Relaxed structures: F-43m YNiBi(110) on Fd-3m La2Hf2O7(110)

3 cells of YNiBi(110) on 1 of La2Hf2O7(110), with [1-1-2] along [1-10]; the film is strained by −3.6% and −3.6% in the plane and +2.7% along its normal. The learned potential PET-MAD placed the film on the substrate, for up to three pairs of terminations. DFT then relaxed up to 6 Å on each side of the interface, with the rest of the substrate held and the rest of the film rigid, and the same atoms of each slab alone.

The interface (30 Bi, 20 Hf, 20 La, 30 Ni, 70 O and 30 Y atoms), relaxed in r2SCAN+rVV10:
200
Lattice="7.5917 0 0 0 10.7363 0 0 0 56" pbc="T T F"
O 1.687 8.109 6.558
O 5.905 8.106 6.563
La 3.79 9.571 6.768
Hf 7.59 9.229 6.902
O 1.476 0.012 7.119
O 6.118 0.011 7.117
O 3.797 0.723 8.397
La 1.924 6.697 8.53
La 5.668 6.697 8.529
O 0 2.124 8.65
O 3.796 5.185 8.639
O 3.793 8.301 8.585
Hf 1.805 1.203 8.72
Hf 5.788 1.2 8.72
O 0.001 5.505 8.667
O 0.002 8.545 8.714
O 2.256 2.701 10.085
O 5.335 2.703 10.082
O 1.581 10.7 10.221
O 6.01 10.699 10.224
La 7.59 4.045 10.385
Hf 3.795 4.097 10.41
Hf 0 9.323 10.612
La 3.795 9.255 10.626
O 2.236 5.364 10.907
O 5.355 5.362 10.909
O 1.579 8.074 10.898
O 6.014 8.072 10.895
O 3.796 0 12.431
La 1.898 1.342 12.431
La 5.694 1.342 12.431
O 0 2.684 12.431
O 3.796 3.165 12.431
O 0 5.849 12.431
Hf 1.898 6.71 12.431
Hf 5.694 6.71 12.431
O 3.796 7.572 12.431
O 0 10.256 12.431
O 2.238 5.368 13.989
O 5.354 5.368 13.989
O 1.558 8.052 13.989
O 6.034 8.052 13.989
La 0 4.026 14.329
Hf 3.796 4.026 14.329
Hf 0 9.394 14.329
La 3.796 9.394 14.329
O 1.558 0 14.669
O 6.034 0 14.669
O 2.238 2.684 14.669
O 5.354 2.684 14.669
O 3.796 0.481 16.227
Hf 1.898 1.342 16.227
Hf 5.694 1.342 16.227
O 0 2.203 16.227
O 3.796 4.887 16.227
O 0 5.368 16.227
La 1.898 6.71 16.227
La 5.694 6.71 16.227
O 3.796 8.052 16.227
O 0 8.533 16.227
O 1.558 0 17.785
O 6.034 0 17.785
O 2.238 2.684 17.785
O 5.354 2.684 17.785
La 0 4.026 18.125
Hf 3.796 4.026 18.125
Hf 0 9.394 18.125
La 3.796 9.394 18.125
O 2.238 5.368 18.465
O 5.354 5.368 18.465
O 1.558 8.052 18.465
O 6.034 8.052 18.465
La 1.917 1.383 19.99
La 5.665 1.402 20.024
O 7.59 2.689 20.028
O 3.822 3.178 20.035
O 7.585 5.86 19.993
Hf 1.88 6.673 20.02
Hf 5.7 6.678 20.004
O 3.786 7.564 20.022
O 3.801 10.726 20.038
O 7.579 10.227 20.053
O 2.25 5.345 21.521
O 6.025 8.062 21.516
O 5.36 5.378 21.59
O 1.556 8.03 21.619
La 3.805 9.208 21.837
Hf 7.575 9.305 21.908
La 0.015 4.044 22.033
Hf 3.801 4.092 22.028
O 2.213 2.719 22.214
O 1.611 10.713 22.232
O 5.373 2.705 22.306
O 5.989 10.698 22.308
Hf 1.83 1.328 23.639
Hf 5.792 1.276 23.742
O 0.011 2.176 23.796
O 3.759 5.094 23.807
O 0.009 5.481 23.75
O 7.415 8.46 23.821
La 5.639 6.562 23.884
La 1.91 6.691 23.947
O 3.885 8.222 23.906
O 3.798 1.039 24.095
O 1.52 10.709 25.117
O 6.078 -0.001 25.363
Hf 0.117 9.43 25.588
La 3.679 9.829 25.665
O 1.665 8.034 25.909
O 0.079 9.555 27.563
Bi 6.296 5.757 27.943
Bi 1.25 2.235 27.965
Y 1.288 7.678 28.123
Ni 6.226 8.375 28.143
Y 6.358 0.442 28.248
Y 3.778 3.981 28.343
Ni 1.203 4.867 28.44
Ni 3.679 1.273 28.472
Bi 3.839 9.319 28.647
Bi 5.035 2.168 30.632
Y 0.009 3.969 30.551
Ni 5 4.801 30.631
Bi 2.497 5.802 30.606
Y 2.47 0.445 30.683
Ni 7.501 1.226 30.659
Y 5.133 7.462 30.653
Bi 7.57 9.276 30.702
Ni 2.5 8.427 30.752
Y 6.304 0.373 32.987
Ni 3.749 1.265 33.001
Bi 1.205 2.171 32.981
Y 3.771 3.965 32.96
Ni 1.229 4.83 32.955
Bi 6.3 5.704 32.983
Y 1.255 7.523 33.012
Ni 6.302 8.408 33.001
Bi 3.765 9.3 32.985
Y 2.519 0.378 35.313
Ni 7.557 1.257 35.313
Bi 5.026 2.151 35.312
Y 7.58 3.957 35.313
Ni 5.027 4.836 35.313
Bi 2.496 5.729 35.312
Y 5.049 7.536 35.313
Ni 2.496 8.415 35.313
Bi 7.557 9.308 35.312
Y 6.315 0.378 37.646
Ni 3.762 1.257 37.646
Bi 1.23 2.151 37.645
Y 3.784 3.957 37.646
Ni 1.231 4.836 37.646
Bi 6.291 5.729 37.645
Y 1.254 7.536 37.646
Ni 6.292 8.415 37.646
Bi 3.761 9.308 37.645
Y 2.519 0.378 39.979
Ni 7.557 1.257 39.979
Bi 5.026 2.151 39.977
Y 7.58 3.957 39.979
Ni 5.027 4.836 39.979
Bi 2.496 5.729 39.977
Y 5.049 7.536 39.979
Ni 2.496 8.415 39.979
Bi 7.557 9.308 39.977
Y 6.315 0.378 42.312
Ni 3.762 1.257 42.312
Bi 1.23 2.151 42.31
Y 3.784 3.957 42.312
Ni 1.231 4.836 42.312
Bi 6.291 5.729 42.31
Y 1.254 7.536 42.312
Ni 6.292 8.415 42.312
Bi 3.761 9.308 42.31
Y 2.519 0.378 44.645
Ni 7.557 1.257 44.645
Bi 5.026 2.151 44.643
Y 7.58 3.957 44.645
Ni 5.027 4.836 44.645
Bi 2.496 5.729 44.643
Y 5.049 7.536 44.645
Ni 2.496 8.415 44.645
Bi 7.557 9.308 44.643
Y 6.311 0.379 46.992
Ni 3.761 1.259 46.996
Bi 1.242 2.158 46.959
Y 3.781 3.958 46.992
Ni 1.23 4.838 46.996
Bi 6.303 5.737 46.959
Y 1.25 7.537 46.992
Ni 6.292 8.417 46.996
Bi 3.773 9.316 46.959
Ni 7.505 1.223 49.107
Ni 4.974 4.801 49.107
Ni 2.444 8.38 49.107
Y 2.519 0.38 49.284
Y 7.58 3.958 49.284
Y 5.049 7.537 49.284
Bi 5.042 2.164 49.451
Bi 2.511 5.743 49.451
Bi 7.572 9.322 49.451

The strained slab of F-43m YNiBi(110) alone (30 Bi, 30 Ni and 30 Y atoms), relaxed in r2SCAN+rVV10:
90
Lattice="7.5917 0 0 0 10.7363 0 0 0 34.56" pbc="T T F"
Bi 1.116 2.056 6.591
Bi 6.177 5.635 6.591
Bi 3.646 9.213 6.591
Y 6.196 0.279 6.856
Y 3.665 3.858 6.856
Y 1.135 7.437 6.856
Ni 3.637 1.154 7.004
Ni 1.107 4.733 7.004
Ni 6.168 8.312 7.004
Y 2.451 0.315 9.095
Ni 7.453 1.165 9.121
Bi 4.969 2.095 9.141
Y 7.512 3.893 9.095
Ni 4.923 4.744 9.121
Bi 2.438 5.673 9.141
Y 4.982 7.472 9.095
Ni 2.392 8.322 9.121
Bi 7.499 9.252 9.141
Bi 1.148 2.077 11.444
Bi 6.209 5.656 11.444
Bi 3.679 9.235 11.444
Y 6.232 0.303 11.458
Ni 3.69 1.189 11.461
Y 3.702 3.882 11.458
Ni 1.159 4.767 11.461
Y 1.171 7.461 11.458
Ni 6.22 8.346 11.461
Y 2.445 0.309 13.78
Ni 7.483 1.188 13.78
Bi 4.952 2.081 13.778
Y 7.506 3.888 13.78
Ni 4.953 4.767 13.78
Bi 2.421 5.66 13.778
Y 4.975 7.466 13.78
Ni 2.422 8.345 13.78
Bi 7.483 9.239 13.778
Y 6.24 0.309 16.113
Ni 3.687 1.188 16.113
Bi 1.156 2.081 16.111
Y 3.71 3.888 16.113
Ni 1.157 4.767 16.113
Bi 6.217 5.66 16.111
Y 1.179 7.466 16.113
Ni 6.218 8.345 16.113
Bi 3.687 9.239 16.111
Y 2.445 0.309 18.446
Ni 7.483 1.188 18.446
Bi 4.952 2.081 18.444
Y 7.506 3.888 18.446
Ni 4.953 4.767 18.446
Bi 2.421 5.66 18.444
Y 4.975 7.466 18.446
Ni 2.422 8.345 18.446
Bi 7.483 9.239 18.444
Y 6.24 0.309 20.779
Ni 3.687 1.188 20.779
Bi 1.156 2.081 20.777
Y 3.71 3.888 20.779
Ni 1.157 4.767 20.779
Bi 6.217 5.66 20.777
Y 1.179 7.466 20.779
Ni 6.218 8.345 20.779
Bi 3.687 9.239 20.777
Y 2.445 0.309 23.111
Ni 7.483 1.188 23.111
Bi 4.952 2.081 23.11
Y 7.506 3.888 23.111
Ni 4.953 4.767 23.111
Bi 2.421 5.66 23.11
Y 4.975 7.466 23.111
Ni 2.422 8.345 23.111
Bi 7.483 9.239 23.11
Bi 1.168 2.089 25.425
Bi 6.229 5.668 25.425
Bi 3.699 9.247 25.425
Y 6.237 0.31 25.458
Ni 3.687 1.19 25.463
Y 3.707 3.889 25.458
Ni 1.156 4.769 25.463
Y 1.176 7.467 25.458
Ni 6.217 8.348 25.463
Ni 7.431 1.154 27.574
Ni 4.9 4.732 27.574
Ni 2.369 8.311 27.574
Y 2.445 0.31 27.751
Y 7.506 3.889 27.751
Y 4.975 7.468 27.751
Bi 4.968 2.095 27.917
Bi 2.437 5.674 27.917
Bi 7.498 9.253 27.917
